Relaxed surfaces of AsVO8H6 (P-4)

Miller indices refer to the conventional cell with roughly a = 6.4 Å, c = 8.1 Å. A slab's termination, or an adsorbate's site, needn't be the most stable one. Unless it was free, the lattice is the bulk crystal's, which may come from another functional.

A (001) slab (8 As, 48 H, 64 O and 8 V atoms), relaxed in r2SCAN+rVV10:
128
Lattice="6.3902 0 0 0 12.7804 0 0 0 30.5053" pbc="T T F"
H 0.84 6.098 6.806
H 0.872 12.485 6.805
H 5.069 0.514 7.317
O 0.094 5.704 7.271
H 5.047 6.915 7.321
O 0.124 12.091 7.266
O 4.487 1.292 7.4
O 4.473 7.7 7.396
H 6.375 3.857 7.578
H 6.389 10.245 7.571
H 5.655 2.452 7.779
H 5.651 8.85 7.774
O 0.028 3.018 8.07
O 0.031 9.407 8.065
H 3.987 1.139 8.211
H 0.341 5.711 8.213
H 3.963 7.558 8.202
H 0.366 12.098 8.21
O 0.323 5.007 9.934
O 0.33 11.397 9.93
O 6.279 1.231 9.957
O 1.976 2.912 9.967
O 4.616 3.326 9.975
O 6.276 7.621 9.955
O 1.978 9.3 9.957
O 4.619 9.718 9.97
O 3.29 6.373 10.108
O 3.302 12.767 10.107
V 0.116 3.09 10.268
V 0.119 9.479 10.262
As 3.296 3.136 10.998
As 0.095 6.305 10.99
As 3.297 9.527 10.991
As 0.103 12.694 10.988
V 3.283 6.339 11.686
V 3.292 12.729 11.685
O 0.097 3.128 11.845
O 0.104 9.518 11.839
O 1.408 0.14 12.029
O 3.485 1.811 12.037
O 3.07 4.47 12.009
O 5.167 6.089 12.017
O 1.401 6.532 12.031
O 3.482 8.203 12.032
O 3.07 10.859 12.001
O 5.175 12.472 12.015
H 5.374 11.291 13.749
H 5.313 4.921 13.787
O 3.288 6.343 13.837
O 3.305 12.72 13.835
H 1.392 1.377 13.904
H 1.356 7.835 13.877
H 3.81 0.524 14.435
H 2.822 5.716 14.423
H 3.779 6.943 14.432
H 2.856 12.078 14.417
O 5.619 4.778 14.694
H 0.188 4.97 14.721
H 0.047 7.729 14.74
O 5.676 11.131 14.655
H 0.248 11.296 14.684
H 0.089 1.256 14.776
O 1.041 1.481 14.799
O 1.003 7.932 14.772
O 4.98 0.748 15.699
O 1.656 5.459 15.713
H 5.137 6.256 15.688
H 1.476 6.42 15.708
O 4.94 7.213 15.694
O 1.723 11.778 15.725
H 5.184 12.572 15.657
H 1.541 12.737 15.764
H 0.683 2.666 15.996
H 5.826 3.606 15.962
H 5.837 10.028 16.025
H 0.668 9.073 16.057
H 5.1 1.04 16.614
O 0.039 3.132 16.569
H 1.506 5.138 16.613
H 5.055 7.536 16.599
O 0.043 9.554 16.633
H 1.616 11.423 16.617
O 6.176 1.257 18.416
O 1.893 2.921 18.374
O 4.557 3.371 18.358
O 0.292 5.034 18.375
O 6.232 7.662 18.408
O 1.914 9.341 18.46
O 4.562 9.748 18.481
O 0.265 11.422 18.475
O 3.271 6.396 18.566
O 3.189 12.726 18.612
V 0.025 3.14 18.697
V 0.041 9.547 18.798
As 3.228 3.149 19.388
As 0.075 6.338 19.42
As 3.228 9.548 19.5
As 0.016 12.747 19.487
V 3.291 6.36 20.139
V 3.215 12.736 20.189
O 0.011 3.167 20.282
O 3.45 1.853 20.436
O 3.025 4.483 20.399
O 0.044 9.505 20.37
O 1.323 0.24 20.516
O 5.147 6.105 20.452
O 1.372 6.556 20.481
O 3.439 8.208 20.513
O 2.999 10.873 20.519
O 5.083 12.525 20.505
H 5.482 4.041 21.934
H 0.808 1.708 21.955
H 0.758 6.688 22.189
O 3.168 0.046 22.372
O 3.414 6.207 22.39
H 3.948 5.432 22.658
H 2.64 0.742 22.789
O 0.78 1.792 22.917
O 5.429 4.216 22.883
H 2.58 6.186 22.891
H 4.041 12.748 22.853
H 6.045 4.963 23.022
H 5.87 11.742 23.003
H 0.293 2.619 23.082
O 0.738 6.435 23.132
H 6.106 0.432 23.37
O 5.5 12.457 23.531
H 0.351 7.181 23.6

A (001) slab (12 As, 72 H, 96 O and 12 V atoms), relaxed in r2SCAN+rVV10 with the first 88 atoms held:
192
Lattice="6.3902 0 0 0 12.7804 0 0 0 38.9642" pbc="T T F"
H 3.671 0.615 14.461
H 2.719 5.775 14.461
H 3.671 7.005 14.461
H 2.719 12.166 14.461
H 6.31 1.371 14.766
O 0.878 1.564 14.762
O 5.512 4.826 14.762
H 0.08 5.019 14.766
H 6.31 7.761 14.766
O 0.878 7.954 14.762
O 5.512 11.216 14.762
H 0.08 11.409 14.766
H 1.371 0.08 15.739
O 4.826 0.878 15.744
O 1.564 5.512 15.744
H 5.019 6.31 15.739
H 1.371 6.471 15.739
O 4.826 7.268 15.744
O 1.564 11.902 15.744
H 5.019 12.7 15.739
H 0.615 2.719 16.045
H 5.775 3.671 16.045
H 0.615 9.109 16.045
H 5.775 10.061 16.045
H 4.958 1.203 16.645
O 0 3.195 16.636
H 1.432 5.187 16.645
H 4.958 7.593 16.645
O 0 9.585 16.636
H 1.432 11.578 16.645
O 6.151 1.313 18.451
O 1.869 2.972 18.46
O 4.521 3.418 18.46
O 0.239 5.077 18.451
O 6.151 7.703 18.451
O 1.869 9.363 18.46
O 4.521 9.808 18.46
O 0.239 11.467 18.451
O 3.195 0 18.599
O 3.195 6.39 18.599
V 0 3.195 18.79
V 0 9.585 18.79
As 0 0 19.482
As 3.195 3.195 19.482
As 0 6.39 19.482
As 3.195 9.585 19.482
V 3.195 0 20.174
V 3.195 6.39 20.174
O 0 3.195 20.365
O 0 9.585 20.365
O 1.313 0.239 20.514
O 3.418 1.869 20.504
O 2.972 4.521 20.504
O 5.077 6.151 20.514
O 1.313 6.629 20.514
O 3.418 8.259 20.504
O 2.972 10.911 20.504
O 5.077 12.541 20.514
O 3.195 0 22.328
H 1.203 1.432 22.319
H 5.187 4.958 22.319
O 3.195 6.39 22.328
H 1.203 7.823 22.319
H 5.187 11.348 22.319
H 3.671 0.615 22.92
H 2.719 5.775 22.92
H 3.671 7.005 22.92
H 2.719 12.166 22.92
H 6.31 1.371 23.225
O 0.878 1.564 23.22
O 5.512 4.826 23.22
H 0.08 5.019 23.225
H 6.31 7.761 23.225
O 0.878 7.954 23.22
O 5.512 11.216 23.22
H 0.08 11.409 23.225
H 1.371 0.08 24.198
O 4.826 0.878 24.203
O 1.564 5.512 24.203
H 5.019 6.31 24.198
H 1.371 6.471 24.198
O 4.826 7.268 24.203
O 1.564 11.902 24.203
H 5.019 12.7 24.198
H 0.615 2.719 24.503
H 5.775 3.671 24.503
H 0.615 9.109 24.503
H 5.775 10.061 24.503
H 0.798 6.136 6.843
H 0.822 12.524 6.844
H 5.007 0.555 7.346
O 0.045 5.752 7.303
H 4.991 6.954 7.348
O 0.067 12.141 7.302
O 4.411 1.323 7.429
O 4.401 7.727 7.427
H 6.29 3.906 7.606
H 6.299 10.296 7.605
H 5.566 2.5 7.806
H 5.563 8.896 7.805
O 6.326 3.069 8.101
O 6.327 9.46 8.101
H 3.919 1.165 8.243
H 0.285 5.756 8.247
H 3.904 7.575 8.239
H 0.305 12.145 8.247
O 6.179 1.283 9.989
O 1.877 2.965 9.997
O 4.519 3.38 10.004
O 0.228 5.06 9.968
O 6.179 7.673 9.989
O 1.878 9.355 9.996
O 4.52 9.771 10.004
O 0.23 11.45 9.969
O 3.199 0.039 10.141
O 3.199 6.429 10.141
V 0.017 3.141 10.299
V 0.018 9.531 10.299
As 3.198 3.19 11.027
As 0.001 6.358 11.023
As 3.199 9.58 11.027
As 0.001 12.748 11.023
V 3.192 0.002 11.719
V 3.192 6.393 11.719
O 6.388 3.178 11.876
O 0 9.568 11.876
O 2.973 4.524 12.037
O 2.973 10.914 12.037
O 1.307 0.198 12.063
O 3.386 1.866 12.068
O 5.074 6.142 12.051
O 1.307 6.588 12.063
O 3.387 8.256 12.068
O 5.074 12.532 12.051
H 1.202 1.442 13.858
H 5.188 4.955 13.859
O 3.199 6.387 13.869
H 1.202 7.832 13.859
H 5.188 11.346 13.859
O 3.199 12.777 13.869
H 4.938 1.197 25.109
O 6.386 3.189 25.093
H 1.432 5.191 25.106
H 4.96 7.594 25.104
O 0.005 9.592 25.097
H 1.442 11.578 25.106
O 6.15 1.301 26.919
O 1.863 2.96 26.897
O 4.525 3.407 26.882
O 0.262 5.069 26.891
O 6.2 7.695 26.893
O 1.883 9.371 26.929
O 4.533 9.785 26.948
O 0.239 11.464 26.948
O 3.163 0.012 27.101
O 3.238 6.415 27.066
V 6.388 3.178 27.22
V 0.013 9.583 27.264
As 3.197 3.188 27.912
As 0.043 6.383 27.922
As 3.199 9.586 27.967
As 6.38 12.779 27.975
V 3.259 6.401 28.639
V 3.185 12.774 28.679
O 6.372 3.204 28.805
O 0.014 9.551 28.836
O 2.995 4.524 28.92
O 1.293 0.265 29.009
O 3.415 1.889 28.958
O 5.116 6.155 28.955
O 1.341 6.607 28.981
O 3.412 8.252 28.987
O 2.964 10.91 28.984
O 5.054 12.55 28.988
H 0.78 1.761 30.458
H 5.456 4.095 30.451
H 0.722 6.758 30.696
O 3.143 0.059 30.865
O 3.384 6.269 30.889
H 3.92 5.498 31.162
H 2.62 0.755 31.286
H 4.019 12.759 31.341
O 0.753 1.826 31.422
O 5.398 4.278 31.399
H 2.549 6.249 31.389
H 5.857 11.775 31.427
H 6.018 5.023 31.535
H 0.272 2.652 31.6
O 0.713 6.5 31.637
H 6.087 0.448 31.853
O 5.492 12.46 31.996
H 0.335 7.246 32.113
